Relaxed structures from a DFT study of the reaction Al* + NbCl5(g) → [1 Nb in Al's place, with 2 Cl adsorbed]* + AlCl3(g) at a top Al atom (originally bonded to 3 O) on bare α-Al2O3(0001)

They can include metastable forms and reference structures, such as a clean host or a free molecule. Learned potentials proposed many of the starting structures, and made any amorphous part.

A slab (Al55Cl2NbO84), relaxed in r2SCAN+rVV10 with the first 35 atoms held:
142
Lattice="12.5758 0 0 -6.2879 10.891 0 0 0 27.5" pbc="T T F"
Al 0.001 0 6
Al 8.085 1.556 6
Al 3.594 3.112 6
Al -0.897 4.668 6
Al 7.187 6.224 6
Al 2.696 7.78 6
Al -1.796 9.335 6
O 11.002 0.59 6.137
O 1.299 1.069 6.137
O 3.871 1.453 6.137
O 6.511 2.146 6.137
O 9.383 2.625 6.137
O -0.621 3.009 6.137
O 2.019 3.702 6.137
O 4.892 4.181 6.137
O 7.464 4.565 6.137
O -2.472 5.258 6.137
O 0.401 5.737 6.137
O 2.972 6.121 6.137
O 5.612 6.814 6.137
O -4.091 7.293 6.137
O -1.519 7.677 6.137
O 1.121 8.369 6.137
O 3.994 8.848 6.137
O 6.565 9.233 6.137
O -3.37 9.925 6.137
O -0.498 10.404 6.137
O 2.074 10.789 6.137
Al 5.391 1.038 7.002
Al 0.899 2.594 7.002
Al 8.984 4.149 7.002
Al 4.492 5.705 7.002
Al 0.001 7.261 7.002
Al -4.491 8.817 7.002
Al 3.594 10.373 7.002
Al 2.694 0.519 7.284
Al 10.781 2.071 7.283
Al 6.288 3.629 7.282
Al 1.799 5.188 7.282
Al -2.694 6.744 7.282
Al 5.387 8.301 7.284
Al 0.903 9.853 7.284
O 4.275 0.065 8.283
O 6.784 0.566 8.276
O 9.597 0.937 8.269
O -0.209 1.625 8.279
O 2.3 2.118 8.282
O 5.103 2.491 8.285
O 7.87 3.177 8.285
O 10.384 3.676 8.286
O 0.611 4.046 8.285
O 3.376 4.727 8.279
O 5.893 5.223 8.279
O 8.698 5.6 8.288
O -1.115 6.289 8.28
O 1.402 6.785 8.28
O 4.205 7.148 8.274
O 6.976 7.839 8.283
O -3.09 8.338 8.287
O -0.288 8.716 8.28
O 2.479 9.395 8.274
O 5 9.892 8.273
O -4.777 10.268 8.282
Al 8.092 1.549 9.153
Al 3.588 3.111 9.173
Al -0.898 4.673 9.156
Al 7.18 6.219 9.156
Al 2.701 7.781 9.183
Al -1.793 9.343 9.175
Al 6.287 10.889 9.176
Al 5.395 1.037 9.588
Al 0.895 2.591 9.588
Al 8.985 4.145 9.608
Al 4.48 5.718 9.582
Al 0.018 7.272 9.581
Al -4.494 8.818 9.587
Al 3.593 10.355 9.612
O 8.351 0.117 10.429
O 11.197 0.479 10.427
O 3.813 8.722 10.44
O 1.115 0.981 10.481
O 3.884 1.664 10.483
O 6.698 2.053 10.483
O 9.203 2.53 10.482
O -0.637 3.223 10.489
O 2.187 3.59 10.485
O 4.701 4.092 10.469
O 7.47 4.772 10.488
O -2.295 5.152 10.491
O 0.216 5.645 10.472
O 2.979 6.323 10.476
O 5.788 6.699 10.473
O 8.31 7.174 10.487
O -1.5 7.888 10.469
O 1.295 8.26 10.475
O 6.583 9.433 10.482
O -3.197 9.808 10.482
O -0.682 10.315 10.486
Al 10.769 1.998 11.418
Al 6.261 3.638 11.407
Al -2.662 6.766 11.413
Al 2.681 0.519 11.477
Al 1.813 5.205 11.478
Al 5.359 8.338 11.498
Al 0.937 9.853 11.496
Al 8.129 1.493 11.716
Al -0.877 4.69 11.713
Al 7.15 6.234 11.713
Al 3.593 3.11 11.76
Al 2.709 7.827 11.776
Al -1.792 9.342 11.761
Al 6.249 10.883 11.775
O 6.969 0.469 12.615
O 9.626 1.125 12.584
O -0.415 1.556 12.598
O 2.479 2.007 12.631
O 5.141 2.7 12.604
O 0.609 4.257 12.62
O 3.205 4.636 12.627
O 6.087 5.099 12.627
O -1.308 6.191 12.624
O 1.577 6.684 12.618
O 4.223 7.352 12.622
O 6.796 7.733 12.624
O -2.934 8.205 12.602
O -0.278 8.918 12.628
O 2.342 9.364 12.577
O 5.105 9.806 12.583
O -4.783 10.484 12.625
O -2.204 10.858 12.629
O 7.721 3.073 12.662
O -2.035 3.596 12.683
O 8.694 5.762 12.67
Al 5.388 1.032 12.766
Al 0.902 2.596 12.767
Al 4.504 5.703 12.799
Al 0.004 7.264 12.805
Al -4.503 8.829 12.776
Al 3.593 10.393 13.266
Nb 8.979 4.132 13.437
Cl 3.58 10.453 15.397
Cl 8.957 4.175 15.732
